Relaxed crystal structures

Pt5Te4 (P21/c), relaxed in r2SCAN:
{"group": "P2_1/c", "cell": {"a": 6.936, "b": 4.923, "c": 11.766, "beta": 101.82}, "sites": [["Pt", "2a", 0, 0, 0], ["Pt", "4e", 0.2222, 0.1641, 0.6717], ["Pt", "4e", 0.3303, 0.6654, 0.0057], ["Te", "4e", 0.0889, 0.1363, 0.362], ["Te", "4e", 0.4816, 0.5452, 0.3563]]}

PtN (F-43m), relaxed in r2SCAN:
{"group": "F-43m", "cell": {"a": 4.739}, "sites": [["Pt", "4a", 0, 0, 0], ["N", "4c", 0.25, 0.25, 0.25]]}

Pt5Te4 (P21/c), relaxed in LDA:
{"group": "P2_1/c", "cell": {"a": 6.847, "b": 4.843, "c": 11.589, "beta": 101.64}, "sites": [["Pt", "2a", 0, 0, 0], ["Pt", "4e", 0.2216, 0.1666, 0.6715], ["Pt", "4e", 0.3307, 0.6631, 0.0059], ["Te", "4e", 0.0894, 0.1369, 0.3609], ["Te", "4e", 0.4799, 0.5427, 0.3558]]}

Pt32C (Pm-3m), no spin, relaxed in r2SCAN:
{"group": "Pm-3m", "cell": {"a": 7.929}, "sites": [["C", "1b", 0.5, 0.5, 0.5], ["Pt", "6e", 0.2499, 0, 0], ["Pt", "6f", 0.2409, 0.5, 0.5], ["Pt", "12h", 0.2478, 0.5, 0], ["Pt", "8g", 0.2469, 0.2469, 0.2469]]}
